Relaxed surfaces of ReCo8 (I4/mmm)

Miller indices refer to the conventional cell with roughly a = 7.5 Å, c = 3.6 Å. A slab's termination, or an adsorbate's site, needn't be the most stable one. Unless it was free, the lattice is the bulk crystal's, which may come from another functional.

A (301) slab (40 Co and 5 Re atoms, net moment 71.6 μB), relaxed in r2SCAN:
45
Lattice="7.5877 0 0 3.7938 6.5219 0 0 0 22.8084" pbc="T T F"
Co 7.588 1.519 7.293
Co 5.131 5.836 7.283
Co 10.044 5.836 7.283
Co 2.548 1.475 7.376
Co 5.04 1.475 7.376
Re 3.794 3.732 7.411
Co 6.354 3.66 7.378
Co 8.822 3.66 7.378
Co 7.588 5.83 7.382
Re 3.794 6.489 9.233
Co 2.579 0 9.336
Co 5.009 0 9.336
Co 1.292 2.193 9.296
Co 6.295 2.193 9.296
Co 7.588 4.378 9.319
Co 3.794 2.159 9.382
Co 5.121 4.324 9.409
Co 10.055 4.324 9.409
Co 1.276 0.67 11.398
Co 3.794 0.715 11.371
Co 6.312 0.67 11.398
Co 2.558 2.877 11.404
Co 5.03 2.877 11.404
Re 7.588 2.877 11.404
Co 3.794 5.038 11.437
Co 6.312 5.083 11.411
Co 8.863 5.083 11.411
Co 2.467 1.429 13.399
Co 5.121 1.429 13.399
Co 3.794 3.595 13.426
Co 7.588 1.376 13.489
Co 6.295 3.56 13.513
Co 8.88 3.56 13.513
Co 5.009 5.753 13.472
Co 10.167 5.753 13.472
Re 7.588 5.787 13.576
Re 3.794 2.021 15.397
Co 1.234 2.094 15.43
Co 6.354 2.094 15.43
Co 2.548 4.278 15.432
Co 5.04 4.278 15.432
Co 3.794 6.445 15.427
Co 7.588 4.234 15.516
Co 6.25 6.439 15.526
Co 8.925 6.439 15.526

A (100) slab (24 Co and 3 Re atoms, net moment 43 μB), relaxed in r2SCAN:
27
Lattice="3.5366 0 0 0 7.5877 0 0 0 24.6972" pbc="T T F"
Co 0 2.477 7.402
Co 0 5.11 7.402
Co 0 0 7.506
Re 1.768 3.794 8.437
Co 1.768 1.215 8.563
Co 1.768 6.372 8.563
Co 0 0 9.813
Co 0 2.501 9.859
Co 0 5.087 9.859
Co 1.768 1.297 11.04
Co 1.768 6.29 11.04
Co 1.768 3.794 11.088
Re 0 0 12.349
Co 0 2.568 12.349
Co 0 5.019 12.349
Co 1.768 3.794 13.609
Co 1.768 1.297 13.657
Co 1.768 6.29 13.657
Co 0 2.501 14.838
Co 0 5.087 14.838
Co 0 0 14.885
Co 1.768 1.215 16.135
Co 1.768 6.372 16.135
Re 1.768 3.794 16.261
Co 0 0 17.191
Co 0 2.477 17.296
Co 0 5.11 17.296

A (211) slab (40 Co and 5 Re atoms, net moment 73 μB), relaxed in r2SCAN:
45
Lattice="5.6492 0 0 -1.6606 7.3601 0 0 0 25.97" pbc="T T F"
Co 1.65 1.737 7.423
Co 1.059 4.158 7.467
Co 0.508 6.556 7.459
Co 5.046 2.542 8.074
Re 5.615 0.097 8.195
Co 4.503 4.932 8.159
Co 3.317 0.768 8.831
Co 2.815 3.278 8.841
Co 2.266 5.691 8.91
Co 0.618 4.035 9.718
Co 1.205 1.571 9.759
Co 0.053 6.455 9.773
Re 4.526 2.274 10.479
Co 3.983 4.782 10.502
Co 3.435 7.167 10.594
Co 2.263 3.067 11.339
Co 1.715 5.537 11.328
Co 2.826 0.589 11.371
Co 0.616 1.368 12.197
Co 0.081 3.834 12.17
Co -0.492 6.309 12.169
Co 3.994 2.113 12.991
Re 3.435 4.599 12.985
Co 2.876 7.085 12.979
Co 2.266 0.469 13.773
Co 1.713 2.888 13.801
Co 1.14 5.364 13.8
Co 0.056 1.248 14.599
Co -0.494 3.66 14.642
Co -1.042 6.131 14.631
Co 3.435 2.03 15.376
Co 2.887 4.416 15.468
Re 2.344 6.923 15.491
Co 1.677 0.266 16.211
Co 1.168 2.742 16.197
Co 0.603 5.162 16.252
Co 5.214 1.069 17.139
Co 4.604 3.506 17.06
Co 4.055 5.92 17.129
Re 2.916 1.74 17.775
Co 2.367 4.265 17.811
Co 1.824 6.655 17.896
Co 1.231 0.1 18.547
Co 0.713 2.642 18.511
Co 0.162 5.04 18.503

A (110) slab (16 Co and 2 Re atoms, net moment 29.1 μB), relaxed in r2SCAN:
18
Lattice="3.5366 0 0 1.7683 5.3653 0 0 0 23.5475" pbc="T T F"
Co 0 0 7.25
Co 1.768 1.83 7.348
Co 3.537 3.535 7.348
Re 1.768 0 9.033
Co 3.537 1.838 9.13
Co 1.768 3.527 9.13
Co 0 0 10.908
Co 1.768 1.804 10.913
Co 3.537 3.561 10.913
Co 1.768 0 12.639
Co 3.537 1.804 12.634
Co 1.768 3.561 12.634
Co 1.768 1.838 14.418
Co 3.537 3.527 14.418
Re 0 0 14.514
Co 3.537 1.83 16.199
Co 1.768 3.535 16.199
Co 1.768 0 16.298
